Relaxed surfaces of NaNd4Si4Co4K (P4mm)

Miller indices refer to the conventional cell with roughly a = 4.0 Å, c = 20.5 Å. A slab's termination, or an adsorbate's site, needn't be the most stable one. Unless it was free, the lattice is the bulk crystal's, which may come from another functional.

A (001) slab (8 Co, 2 K, 2 Na, 8 Nd and 8 Si atoms), relaxed in r2SCAN+rVV10 with the first 14 atoms held:
28
Lattice="5.5939 0 0 0 5.6935 0 0 0 32.8401" pbc="T T F"
Nd 2.797 0 13.524
Nd 0 2.847 13.524
Si 0 0 14.594
Si 2.797 2.847 14.594
Co 1.398 1.423 15.736
Co 4.195 1.423 15.736
Co 1.398 4.27 15.736
Co 4.195 4.27 15.736
Si 2.797 0 16.918
Si 0 2.847 16.918
Nd 0 0 17.952
Nd 2.797 2.847 17.952
Nd 2.797 0 20.631
Nd 0 2.847 20.631
K 2.797 0 7.723
K 0 2.847 7.723
Na 0 0 10.824
Na 2.797 2.847 10.824
Si 0 0 21.653
Si 2.797 2.847 21.653
Co 1.398 1.423 22.839
Co 4.195 1.423 22.839
Co 1.398 4.27 22.839
Co 4.195 4.27 22.839
Si 2.797 0 24.003
Si 0 2.847 24.003
Nd 0 0 25.023
Nd 2.797 2.847 25.023

A (101) slab (24 Co, 6 K, 6 Na, 24 Nd and 24 Si atoms), relaxed in r2SCAN+rVV10 with the first 32 atoms held:
84
Lattice="7.9817 0 0 -3.9205 21.166 0 0 0 27.5315" pbc="T T F"
Nd 1.89 1.605 11.699
Nd 5.881 1.605 11.699
Nd -0.07 13.31 11.914
Nd 3.92 13.31 11.914
Co -0.106 3.777 12.116
Co 3.885 3.777 12.116
Si 1.89 4.937 12.338
Si 5.881 4.937 12.338
Nd 1.89 8.584 13.038
Nd 5.881 8.584 13.038
Na -0.07 19.795 13.159
Na 3.92 19.795 13.159
Co -0.106 10.764 13.457
Co 3.885 10.764 13.457
Si -2.101 11.882 13.672
Si 1.89 11.882 13.672
Si -0.141 2.28 13.86
Si 3.85 2.28 13.86
Co 1.855 3.401 14.075
Co 5.846 3.401 14.075
Nd -0.141 5.577 14.493
Nd 3.85 5.577 14.493
K -2.101 16.377 14.534
K 1.89 16.377 14.534
Si -0.141 9.225 15.193
Si 3.85 9.225 15.193
Co 1.855 10.388 15.416
Co 5.846 10.388 15.416
Nd 1.819 0.852 15.617
Nd 5.81 0.852 15.617
Nd -0.141 12.558 15.833
Nd 3.85 12.558 15.833
Nd 1.924 3.199 7.576
Nd 5.915 3.199 7.576
Co -0.049 4.831 8.473
Co 3.941 4.831 8.473
Si 1.941 5.952 8.493
Si 5.932 5.952 8.493
Nd 1.914 9.658 9.034
Nd 5.905 9.658 9.034
Na -0.021 20.966 9.022
Na 3.97 20.966 9.022
K -2.061 16.218 9.63
K 1.93 16.218 9.63
Si -2.056 12.566 9.689
Si 1.935 12.566 9.689
Co -0.06 11.544 9.768
Co 3.931 11.544 9.768
Si -0.066 3.102 9.93
Si 3.924 3.102 9.93
Co 1.941 4.223 10.17
Co 5.932 4.223 10.17
Nd -0.08 6.481 10.656
Nd 3.911 6.481 10.656
Si -0.081 9.92 11.301
Si 3.91 9.92 11.301
Co 1.927 11.096 11.53
Co 5.917 11.096 11.53
Co -0.18 3.063 16
Co 3.81 3.063 16
Si 1.828 4.245 16.231
Si 5.819 4.245 16.231
Nd 1.829 7.677 16.858
Nd 5.82 7.677 16.858
Co -0.193 9.931 17.364
Co 3.797 9.931 17.364
Si 1.814 11.06 17.607
Si 5.804 11.06 17.607
Co 1.805 2.637 17.767
Co 5.796 2.637 17.767
Na -0.111 19.641 17.809
Na 3.88 19.641 17.809
Si -0.189 1.626 17.854
Si 3.802 1.626 17.854
Nd -0.165 4.532 18.499
Nd 3.825 4.532 18.499
K -2.197 14.868 18.816
K 1.794 14.868 18.816
Si -0.192 8.182 19.022
Si 3.799 8.182 19.022
Co 1.799 9.305 19.051
Co 5.79 9.305 19.051
Nd -0.18 10.913 19.977
Nd 3.811 10.913 19.977

A (103) slab (32 Co, 8 K, 8 Na, 32 Nd and 32 Si atoms), relaxed in r2SCAN+rVV10 with the first 44 atoms held:
112
Lattice="7.9817 0 0 -3.7797 23.987 0 0 0 28.8931" pbc="T T F"
Co 1.995 10.493 11.9
Co 5.986 10.493 11.9
Nd -1.89 23.412 12.433
Nd 2.101 23.412 12.433
Nd 1.96 7.574 12.521
Nd 5.951 7.574 12.521
Na 0.07 20.122 12.841
Na 4.061 20.122 12.841
Nd -0.07 4.257 12.913
Nd 3.92 4.257 12.913
Nd 0 12.408 13.003
Nd 3.991 12.408 13.003
K -1.96 16.442 13.024
K 2.031 16.442 13.024
Co -0.106 1.342 13.537
Co 3.885 1.342 13.537
Co -0.035 9.498 13.629
Co 3.956 9.498 13.629
Si 1.89 2.365 14.126
Si 5.881 2.365 14.126
Si 1.96 10.485 14.197
Si 5.951 10.485 14.197
Si 0.07 23.343 14.696
Si 4.061 23.343 14.696
Si -0.07 7.476 14.767
Si 3.92 7.476 14.767
Co 1.855 0.346 15.266
Co 5.846 0.346 15.266
Co 1.925 8.502 15.358
Co 5.916 8.502 15.358
Nd -1.96 21.42 15.89
Nd 2.031 21.42 15.89
Nd 1.89 5.583 15.979
Nd 5.881 5.583 15.979
Na 0 18.131 16.299
Na 3.991 18.131 16.299
Nd -0.141 2.266 16.371
Nd 3.85 2.266 16.371
Nd -0.07 10.417 16.461
Nd 3.92 10.417 16.461
K -2.031 14.451 16.482
K 1.96 14.451 16.482
Co 0.035 23.337 16.994
Co 4.026 23.337 16.994
Si -0.046 3.506 7.793
Si 3.945 3.506 7.793
Si 0.023 11.695 7.853
Si 4.014 11.695 7.853
Co 1.952 4.188 8.551
Co 5.943 4.188 8.551
Co 2.023 12.368 8.614
Co 6.014 12.368 8.614
Nd 1.937 1.531 8.914
Nd 5.928 1.531 8.914
Nd 1.999 9.666 9.01
Nd 5.99 9.666 9.01
Nd -0.039 6.118 9.13
Nd 3.951 6.118 9.13
K -1.925 18.515 9.212
K 2.065 18.515 9.212
Nd 0.022 14.22 9.295
Nd 4.013 14.22 9.295
Na 0.122 22.189 9.498
Na 4.113 22.189 9.498
Co -0.041 3.38 10.159
Co 3.95 3.38 10.159
Co 0.023 11.509 10.241
Co 4.014 11.509 10.241
Si 1.946 4.423 10.761
Si 5.937 4.423 10.761
Si 2.012 12.518 10.826
Si 6.002 12.518 10.826
Si -0.069 1.362 11.216
Si 3.922 1.362 11.216
Si -0.006 9.469 11.286
Si 3.985 9.469 11.286
Co 1.935 2.353 11.814
Co 5.925 2.353 11.814
Co -0.114 7.488 17.078
Co 3.877 7.488 17.078
Si 1.825 0.372 17.608
Si 5.816 0.372 17.608
Si 1.889 8.482 17.669
Si 5.88 8.482 17.669
Si -0.125 5.418 18.129
Si 3.866 5.418 18.129
Si 0.017 21.317 18.077
Si 4.008 21.317 18.077
Co 1.864 6.463 18.729
Co 5.855 6.463 18.729
Co -1.985 22.324 18.655
Co 2.006 22.324 18.655
Nd -1.983 19.605 19.631
Nd 2.008 19.605 19.631
Na -0.025 16.127 19.719
Na 3.966 16.127 19.719
Nd 1.86 3.741 19.773
Nd 5.851 3.741 19.773
Nd 3.812 0.187 19.886
Nd 7.803 0.187 19.886
Nd -0.115 8.322 19.96
Nd 3.876 8.322 19.96
K 1.889 12.246 20.105
K 5.88 12.246 20.105
Co -0.128 5.671 20.34
Co 3.863 5.671 20.34
Co 0.007 21.479 20.284
Co 3.998 21.479 20.284
Si -1.984 22.15 21.043
Si 2.007 22.15 21.043
Si 1.87 6.358 21.098
Si 5.861 6.358 21.098

A (113) slab (40 Co, 10 K, 10 Na, 40 Nd and 40 Si atoms, net moment 0.8 μB), relaxed in r2SCAN+rVV10 with the first 48 atoms held:
140
Lattice="5.5939 0 0 0 44.9449 0 0 0 27.8972" pbc="T T F"
Nd 2.797 6.984 11.824
Nd 2.797 21.801 11.757
Nd 0 29.456 11.824
Nd 0 44.273 11.757
Si 2.797 0.318 12.163
Si 0 7.942 12.218
K 0 15.406 12.207
Si 0 22.791 12.163
Si 2.797 30.414 12.218
K 2.797 37.878 12.207
Si 0 2.468 13.046
Si 2.797 24.94 13.046
Si 2.797 10.09 13.1
Si 0 32.563 13.1
Nd 2.797 3.424 13.439
Na 2.797 18.271 13.384
Nd 0 25.896 13.439
Na 0 40.744 13.384
Nd 0 11.081 13.507
Nd 2.797 33.553 13.507
Co 1.398 0.834 13.914
Co 4.195 0.834 13.914
Co 1.398 23.306 13.914
Co 4.195 23.306 13.914
Co 1.398 8.496 13.984
Co 4.195 8.496 13.984
Co 1.398 30.968 13.984
Co 4.195 30.968 13.984
Nd 0 20.719 14.39
Nd 2.797 43.192 14.39
Nd 0 5.902 14.457
Nd 2.797 28.374 14.457
K 2.797 14.324 14.84
Si 2.797 21.709 14.797
K 0 36.797 14.84
Si 0 44.182 14.797
Si 2.797 6.86 14.851
Si 0 29.332 14.851
Si 2.797 1.386 15.679
Si 0 9.008 15.734
Si 0 23.858 15.679
Si 2.797 31.481 15.734
Na 0 17.189 16.017
Na 2.797 39.662 16.017
Nd 0 2.342 16.072
Nd 2.797 9.999 16.141
Nd 2.797 24.815 16.072
Nd 0 32.471 16.141
Si 2.794 12.164 7.804
Si 0.003 34.636 7.804
Si 5.593 4.869 7.93
Si 2.798 27.341 7.93
Nd 2.796 5.648 8.144
Nd 5.593 12.949 8.142
Nd 0.001 28.12 8.144
Nd 2.798 35.421 8.142
Na 2.799 20.705 8.212
Na 5.592 43.178 8.212
K 2.796 16.226 8.74
K 0.001 38.698 8.74
Co 1.288 3.215 8.79
Co 4.303 3.215 8.79
Co 1.509 25.687 8.79
Co 4.087 25.687 8.79
Co 1.506 10.65 8.854
Co 4.077 10.65 8.858
Co 1.291 33.122 8.854
Co 4.314 33.122 8.858
Nd 2.798 0.742 9.062
Nd 5.591 8.158 9.107
Nd 5.593 23.214 9.062
Nd 2.8 30.631 9.107
Si 0.001 1.488 9.547
Si 2.796 23.961 9.547
Si 2.792 8.915 9.623
Si 0.005 31.388 9.623
Si 2.796 3.613 10.441
Si 0.001 26.086 10.441
Si 5.593 11.126 10.484
Si 2.798 33.598 10.484
Na 0 19.443 10.551
Na 2.797 41.915 10.551
Nd 5.593 4.6 10.937
Nd 2.8 12.19 10.889
Nd 2.798 27.073 10.937
Nd 5.591 34.662 10.889
Co 1.404 1.946 11.298
Co 4.188 1.946 11.297
Co 1.393 24.419 11.298
Co 4.203 24.418 11.297
Co 1.406 9.555 11.366
Co 4.185 9.553 11.365
Co 1.391 32.027 11.366
Co 4.205 32.025 11.365
Co 1.406 22.245 16.534
Co 4.19 22.245 16.534
Co 1.391 44.718 16.534
Co 4.201 44.718 16.534
Co 1.391 7.374 16.599
Co 4.201 7.374 16.6
Co 1.406 29.847 16.599
Co 4.19 29.847 16.6
Nd 2.796 4.724 16.961
Nd 2.799 19.625 16.993
Nd 0.001 27.197 16.961
Nd 5.592 42.098 16.993
Si 0.002 20.679 17.428
Si 2.795 43.151 17.428
Si 0 5.72 17.457
Si 2.797 28.192 17.457
K 0.001 13.031 18.074
K 2.796 35.504 18.074
Si 0 0.397 18.282
Si 2.797 22.869 18.282
Si 2.797 7.823 18.356
Si 0 30.296 18.356
Nd 2.796 1.162 18.8
Nd 0.001 8.637 18.775
Nd 0.001 23.634 18.8
Nd 2.796 31.109 18.775
Na 2.799 16.374 18.851
Na 5.592 38.847 18.851
Co 1.49 6.112 19.129
Co 4.104 6.112 19.131
Co 1.509 21.14 19.058
Co 4.087 21.141 19.057
Co 1.307 28.584 19.129
Co 4.287 28.585 19.131
Co 1.288 43.613 19.058
Co 4.304 43.613 19.057
Nd 0.001 3.661 19.708
Nd 0.002 18.815 19.748
Nd 2.796 26.133 19.708
Nd 2.795 41.287 19.748
Si 2.799 4.431 19.974
Si 5.592 26.903 19.974
Si 2.8 19.604 20.078
Si 5.591 42.077 20.078
K 2.796 7.143 21.85
K 0.001 29.615 21.85

A (102) slab (24 Co, 6 K, 6 Na, 24 Nd and 24 Si atoms), relaxed in r2SCAN+rVV10 with the first 36 atoms held:
84
Lattice="7.9817 0 0 0.1408 22.2658 0 0 0 28.2401" pbc="T T F"
Nd 1.96 8.517 11.806
Nd 5.951 8.517 11.806
Co 1.925 3.233 11.914
Co 5.916 3.233 11.914
Co 3.956 10.59 12.602
Co 7.947 10.59 12.602
Nd 3.92 5.301 12.709
Nd 7.911 5.301 12.709
Nd 1.89 0.453 12.984
Nd 5.881 0.453 12.984
Si 1.96 11.653 13.01
Si 5.951 11.653 13.01
Co 3.885 2.518 13.777
Co 7.876 2.518 13.777
Na 3.991 19.533 13.898
Na 7.982 19.533 13.898
Si 3.92 8.769 14.04
Si 7.911 8.769 14.04
Si 1.89 3.621 14.2
Si 5.881 3.621 14.2
Co 1.925 9.874 14.464
Co 5.916 9.874 14.464
K 1.96 15.926 14.65
K 5.951 15.926 14.65
Si 3.85 0.737 15.23
Si 7.841 0.737 15.23
Nd 3.92 11.937 15.256
Nd 7.911 11.937 15.256
Nd 1.89 7.087 15.531
Nd 5.881 7.087 15.531
Co 1.855 1.803 15.64
Co 5.846 1.803 15.64
Co 3.885 9.159 16.327
Co 7.876 9.159 16.327
Nd 3.85 3.871 16.434
Nd 7.841 3.871 16.434
Si 3.96 3.993 7.733
Si 7.951 3.993 7.733
Co 1.967 4.751 8.388
Co 5.958 4.751 8.388
Nd 3.939 6.714 8.836
Nd 7.93 6.714 8.836
Nd 1.94 2.126 9.13
Nd 5.931 2.126 9.13
Co 3.958 4.067 10.104
Co 7.949 4.067 10.104
Si 3.971 10.165 10.23
Si 7.962 10.165 10.23
Na 4.045 21.138 10.232
Na 8.036 21.138 10.232
Si 1.949 5.169 10.562
Si 5.94 5.169 10.562
K 2.028 17.344 10.556
K 6.019 17.344 10.556
Co 1.978 11.058 10.835
Co 5.969 11.058 10.835
Nd 3.963 12.975 11.117
Nd 7.954 12.975 11.117
Si 3.917 2.198 11.454
Si 7.908 2.198 11.454
Si 1.893 10.199 16.782
Si 5.884 10.199 16.782
Nd 1.995 21.676 17.145
Nd 5.986 21.676 17.145
Co 3.834 1.34 17.398
Co 7.825 1.34 17.398
Na 3.96 18.18 17.573
Na 7.951 18.18 17.573
Si 3.862 7.223 17.675
Si 7.853 7.223 17.675
Si 1.841 2.231 18.009
Si 5.832 2.231 18.009
Co 1.854 8.325 18.132
Co 5.845 8.325 18.132
K 1.874 14.214 18.521
K 5.865 14.214 18.521
Nd 3.871 10.271 19.097
Nd 7.862 10.271 19.097
Nd 1.872 5.685 19.403
Nd 5.862 5.685 19.403
Co 3.846 7.648 19.849
Co 7.837 7.648 19.849
Si 1.854 8.407 20.503
Si 5.844 8.407 20.503

A (102) slab (40 Co, 10 K, 10 Na, 40 Nd and 40 Si atoms), relaxed in r2SCAN+rVV10 with the first 36 atoms held:
140
Lattice="7.9817 0 0 0.1408 22.2658 0 0 0 35.6904" pbc="T T F"
Nd 1.89 7.087 15.531
Nd 5.881 7.087 15.531
Co 1.855 1.803 15.64
Co 5.846 1.803 15.64
Co 3.885 9.159 16.327
Co 7.876 9.159 16.327
Nd 3.85 3.871 16.434
Nd 7.841 3.871 16.434
Si 1.89 10.222 16.735
Si 5.881 10.222 16.735
Nd 1.96 21.288 16.709
Nd 5.951 21.288 16.709
Co 3.815 1.088 17.502
Co 7.806 1.088 17.502
Na 3.92 18.102 17.623
Na 7.911 18.102 17.623
Si 3.85 7.339 17.765
Si 7.841 7.339 17.765
Si 1.819 2.191 17.926
Si 5.81 2.191 17.926
Co 1.855 8.444 18.189
Co 5.846 8.444 18.189
K 1.89 14.496 18.376
K 5.881 14.496 18.376
Nd 3.85 10.507 18.981
Nd 7.841 10.507 18.981
Si 3.92 21.572 18.955
Si 7.911 21.572 18.955
Nd 1.819 5.657 19.256
Nd 5.81 5.657 19.256
Co 1.784 0.373 19.365
Co 5.775 0.373 19.365
Co 3.815 7.729 20.052
Co 7.806 7.729 20.052
Nd 3.78 2.441 20.159
Nd 7.771 2.441 20.159
Si 3.952 4.145 7.816
Si 7.943 4.145 7.816
Co 1.958 4.914 8.483
Co 5.949 4.914 8.483
Nd 3.932 6.87 8.868
Nd 7.923 6.87 8.868
Nd 1.942 2.276 9.143
Nd 5.933 2.276 9.143
Na 4.043 21.219 10.126
Na 8.034 21.219 10.126
Co 3.954 4.238 10.181
Co 7.945 4.238 10.181
Si 3.957 10.072 10.261
Si 7.948 10.072 10.261
K 1.957 17.407 10.262
K 5.948 17.407 10.262
Si 1.946 5.334 10.662
Si 5.937 5.334 10.662
Co 1.965 10.981 10.848
Co 5.956 10.981 10.848
Nd 3.945 12.896 11.046
Nd 7.935 12.896 11.046
Si 3.925 2.333 11.443
Si 7.916 2.333 11.443
Nd 1.939 8.429 11.82
Nd 5.93 8.429 11.82
Co 1.937 3.379 11.932
Co 5.928 3.379 11.932
Co 3.952 10.546 12.618
Co 7.943 10.546 12.618
Nd 1.891 0.562 12.916
Nd 5.882 0.562 12.916
Nd 3.915 5.406 12.865
Nd 7.906 5.406 12.865
Si 1.947 11.65 13.001
Si 5.938 11.65 13.001
Co 3.892 2.547 13.76
Co 7.883 2.547 13.76
Na 3.989 19.52 13.751
Na 7.98 19.52 13.751
Si 3.919 8.756 14.05
Si 7.91 8.756 14.05
K 1.933 15.621 14.123
K 5.924 15.621 14.123
Si 1.893 3.632 14.223
Si 5.884 3.632 14.223
Co 1.93 9.877 14.469
Co 5.92 9.877 14.469
Si 3.849 0.748 15.21
Si 7.84 0.748 15.21
Nd 3.914 11.936 15.24
Nd 7.905 11.936 15.24
Si 1.819 8.785 20.483
Si 5.81 8.785 20.483
Nd 1.895 19.857 20.474
Nd 5.886 19.857 20.474
Co 3.88 21.918 21.224
Co 7.87 21.918 21.224
Si 3.777 5.901 21.466
Si 7.768 5.901 21.466
Si 1.75 0.775 21.641
Si 5.74 0.775 21.641
Co 1.779 6.983 21.929
Co 5.77 6.983 21.929
Na 3.87 16.897 21.874
Na 7.861 16.897 21.874
K 1.814 12.985 22.243
K 5.805 12.985 22.243
Si 3.859 20.171 22.719
Si 7.85 20.171 22.719
Nd 1.755 4.127 22.824
Nd 5.746 4.127 22.824
Nd 3.777 8.975 22.783
Nd 7.768 8.975 22.783
Co 1.855 21.265 23.089
Co 5.845 21.265 23.089
Co 3.734 6.154 23.757
Co 7.725 6.154 23.757
Nd 3.729 1.117 23.872
Nd 7.72 1.117 23.872
Si 1.746 7.199 24.24
Si 5.736 7.199 24.24
Nd 1.862 18.918 24.702
Nd 5.853 18.918 24.702
Co 3.843 20.848 24.864
Co 7.834 20.848 24.864
Si 3.724 4.201 25.028
Si 7.715 4.201 25.028
Na 3.808 15.328 25.257
Na 7.799 15.328 25.257
Si 1.851 21.756 25.444
Si 5.842 21.756 25.444
Co 1.717 5.296 25.509
Co 5.708 5.296 25.509
K 1.73 11.262 26.114
K 5.721 11.262 26.114
Nd 3.729 7.263 26.537
Nd 7.72 7.263 26.537
Nd 1.735 2.675 26.831
Nd 5.726 2.675 26.831
Co 3.713 4.63 27.207
Co 7.703 4.63 27.207
Si 1.719 5.404 27.874
Si 5.71 5.404 27.874

A (112) slab (16 Co, 4 K, 4 Na, 16 Nd and 16 Si atoms, net moment 0.8 μB), relaxed in r2SCAN+rVV10 with the first 23 atoms held:
56
Lattice="5.5939 0 0 0 21.5521 0 0 0 26.8741" pbc="T T F"
Nd 2.797 8.034 11.506
Co 1.398 2.937 11.586
Co 4.195 2.937 11.586
Na 2.797 19.427 11.676
Si 0 9.033 11.78
Nd 0 0.428 12.375
Si 2.797 11.273 12.394
Si 2.797 1.46 12.657
Nd 0 12.306 12.677
Si 0 3.701 13.271
Nd 2.797 4.698 13.544
Co 1.398 9.799 13.466
Co 4.195 9.799 13.466
K 2.797 15.688 13.603
Co 1.398 2.185 14.332
Co 4.195 2.185 14.332
Nd 0 7.282 14.252
Na 0 18.675 14.421
Si 2.797 8.281 14.526
Si 0 10.521 15.139
Nd 2.797 21.228 15.12
Si 0 0.708 15.403
Nd 2.797 11.554 15.422
Si 5.593 5.447 7.904
Nd 2.796 6.229 8.016
Co 1.415 11.169 8.056
Co 4.182 11.166 8.056
Nd 5.593 8.837 8.679
Co 1.287 3.903 8.956
Co 4.307 3.902 8.955
Na 0.002 20.428 9.026
Si 2.798 9.708 9.084
Nd 2.797 1.469 9.528
Si 5.593 11.955 9.634
Nd 2.796 12.881 9.763
Si 0.001 2.269 9.906
K 0.001 16.273 10.083
Si 2.797 4.491 10.545
Co 1.401 10.518 10.766
Co 4.195 10.517 10.765
Nd 0 5.553 10.92
Si 2.799 3.025 15.984
Co 1.397 9.014 16.202
Co 4.2 9.012 16.208
Nd 0.002 3.899 16.367
K 5.588 14.507 16.927
Co 1.497 1.417 16.964
Co 4.097 1.415 16.967
Si 0.006 7.303 17.15
Nd 2.801 6.662 17.217
Na 2.795 18.154 17.324
Si 2.794 9.779 17.853
Nd 5.593 20.754 17.964
Si 2.795 0.043 18.183
Nd 5.59 9.93 18.479
K 2.787 12.604 19.95

A (113) slab (40 Co, 10 K, 10 Na, 40 Nd and 40 Si atoms, net moment 0.3 μB), relaxed in r2SCAN+rVV10 with the first 56 atoms held:
140
Lattice="5.5939 0 0 0 44.9449 0 0 0 29.6638" pbc="T T F"
Si 0 7.942 12.218
Si 2.797 30.414 12.218
Si 0 2.468 13.046
Si 2.797 24.94 13.046
Si 2.797 10.09 13.1
Si 0 32.563 13.1
Nd 2.797 3.424 13.439
Na 2.797 18.271 13.384
Nd 0 25.896 13.439
Na 0 40.744 13.384
Nd 0 11.081 13.507
Nd 2.797 33.553 13.507
Co 1.398 0.834 13.914
Co 4.195 0.834 13.914
Co 1.398 23.306 13.914
Co 4.195 23.306 13.914
Co 1.398 8.496 13.984
Co 4.195 8.496 13.984
Co 1.398 30.968 13.984
Co 4.195 30.968 13.984
Nd 0 20.719 14.39
Nd 2.797 43.192 14.39
Nd 0 5.902 14.457
Nd 2.797 28.374 14.457
K 2.797 14.324 14.84
Si 2.797 21.709 14.797
K 0 36.797 14.84
Si 0 44.182 14.797
Si 2.797 6.86 14.851
Si 0 29.332 14.851
Si 2.797 1.386 15.679
Si 0 9.008 15.734
Si 0 23.858 15.679
Si 2.797 31.481 15.734
Na 0 17.189 16.017
Na 2.797 39.662 16.017
Nd 0 2.342 16.072
Nd 2.797 9.999 16.141
Nd 2.797 24.815 16.072
Nd 0 32.471 16.141
Co 1.398 22.224 16.547
Co 4.195 22.224 16.547
Co 1.398 44.697 16.547
Co 4.195 44.697 16.547
Co 1.398 7.414 16.617
Co 4.195 7.414 16.617
Co 1.398 29.887 16.617
Co 4.195 29.887 16.617
Nd 2.797 19.637 17.023
Nd 0 42.11 17.023
Nd 2.797 4.82 17.09
Nd 0 27.292 17.09
Si 0 20.627 17.43
Si 2.797 43.1 17.43
K 0 13.242 17.473
K 2.797 35.715 17.473
Si 0.002 5.075 7.99
Na 2.8 21.044 8.044
Si 2.795 27.547 7.99
Na 5.59 43.517 8.044
Nd 2.799 5.839 8.155
Nd 5.592 28.311 8.155
Co 1.286 3.376 8.792
Co 4.309 3.378 8.791
Co 1.511 25.849 8.792
Co 4.082 25.851 8.791
K 2.794 17.016 8.878
K 0.003 39.489 8.878
Nd 2.795 0.892 9.013
Nd 0.002 23.364 9.013
Nd 0.001 8.37 9.069
Nd 2.796 30.843 9.069
Si 5.593 1.625 9.502
Si 2.798 24.098 9.502
Si 2.797 8.73 9.597
Si 0 31.203 9.597
Nd 2.797 11.711 10.177
Nd 0 34.184 10.177
Si 2.798 3.718 10.452
Si 0 11.17 10.531
Na 0.001 19.635 10.521
Si 5.593 26.19 10.452
Si 2.797 33.642 10.531
Na 2.796 42.107 10.521
Nd 0 4.667 10.979
Nd 2.797 27.139 10.979
Co 1.406 2.014 11.273
Co 4.189 2.013 11.274
Co 1.407 9.539 11.344
Co 4.185 9.539 11.345
Co 1.391 24.487 11.273
Co 4.202 24.485 11.274
Co 1.39 32.011 11.344
Co 4.206 32.012 11.345
K 0.002 14.789 11.45
K 2.795 37.261 11.45
Nd 2.799 21.896 11.688
Nd 5.592 44.369 11.688
Nd 2.797 6.921 11.869
Nd 0 29.393 11.869
Si 2.795 0.368 12.121
Si 0.001 22.84 12.121
Si 0 5.729 17.433
Si 2.797 28.201 17.433
Si 5.592 0.37 18.287
Si 2.799 22.842 18.287
Si 2.798 7.934 18.388
Si 5.593 30.406 18.388
Nd 2.795 1.136 18.791
Nd 0.001 8.869 18.803
Nd 0.002 23.609 18.791
Nd 2.796 31.342 18.803
Na 2.805 16.356 18.922
Na 5.586 38.828 18.922
Co 1.503 21.118 19.065
Co 4.098 21.12 19.066
Co 1.294 43.591 19.065
Co 4.293 43.593 19.066
Co 1.4 6.289 19.168
Co 4.193 6.286 19.168
Co 1.397 28.761 19.168
Co 4.198 28.758 19.168
Nd 0 3.697 19.74
Nd 2.797 26.169 19.74
Nd 0.003 18.815 19.805
Nd 2.794 41.288 19.805
Si 2.797 4.624 20.031
Si 0 27.096 20.031
Si 2.801 19.612 20.111
Si 5.59 42.084 20.111
K 2.798 11.742 20.559
K 5.593 34.215 20.559
Si 0 6.708 20.938
Si 2.797 29.18 20.938
Nd 2.796 7.489 21.457
Nd 0.001 29.962 21.457
Co 1.396 5.122 21.727
Co 4.2 5.122 21.727
Co 1.401 27.595 21.727
Co 4.191 27.594 21.727

A (112) slab (16 Co, 4 K, 4 Na, 16 Nd and 16 Si atoms), relaxed in r2SCAN+rVV10 with the first 23 atoms held:
56
Lattice="5.5939 0 0 0 21.5521 0 0 0 25.9478" pbc="T T F"
Nd 0 5.45 10.799
K 0 16.44 10.857
Nd 2.797 8.034 11.506
Co 1.398 2.937 11.586
Co 4.195 2.937 11.586
Na 2.797 19.427 11.676
Si 0 9.033 11.78
Nd 0 0.428 12.375
Si 2.797 11.273 12.394
Si 2.797 1.46 12.657
Nd 0 12.306 12.677
Si 0 3.701 13.271
Nd 2.797 4.698 13.544
Co 1.398 9.799 13.466
Co 4.195 9.799 13.466
K 2.797 15.688 13.603
Co 1.398 2.185 14.332
Co 4.195 2.185 14.332
Nd 0 7.282 14.252
Na 0 18.675 14.421
Si 2.797 8.281 14.526
Si 0 10.521 15.139
Nd 2.797 21.228 15.12
K 2.801 17.645 7.583
Si 0.002 5.32 7.803
Nd 2.798 6.153 7.991
Co 1.409 11.178 8.059
Co 4.186 11.177 8.061
Nd 5.593 8.833 8.685
Co 1.296 3.809 8.908
Co 4.297 3.811 8.908
Na 5.592 20.435 8.966
Si 2.796 9.72 9.083
Nd 2.795 1.387 9.542
Si 5.592 11.95 9.648
Nd 2.797 12.919 9.763
Si 5.592 2.208 9.913
Si 2.797 4.442 10.506
Co 1.402 10.514 10.767
Co 4.192 10.511 10.766
Si 0 0.753 15.42
Nd 2.796 11.532 15.422
Si 2.797 3.042 15.981
Co 1.399 9.007 16.212
Co 4.201 9.009 16.204
Nd 5.593 3.915 16.364
Co 1.501 1.442 16.972
Co 4.093 1.442 16.974
K 0.003 14.348 17.068
Nd 2.798 6.663 17.217
Si 0.001 7.299 17.158
Na 2.79 18.178 17.293
Si 2.798 9.798 17.846
Nd 5.593 20.789 17.978
Si 2.795 0.066 18.187
Nd 0.002 9.91 18.474
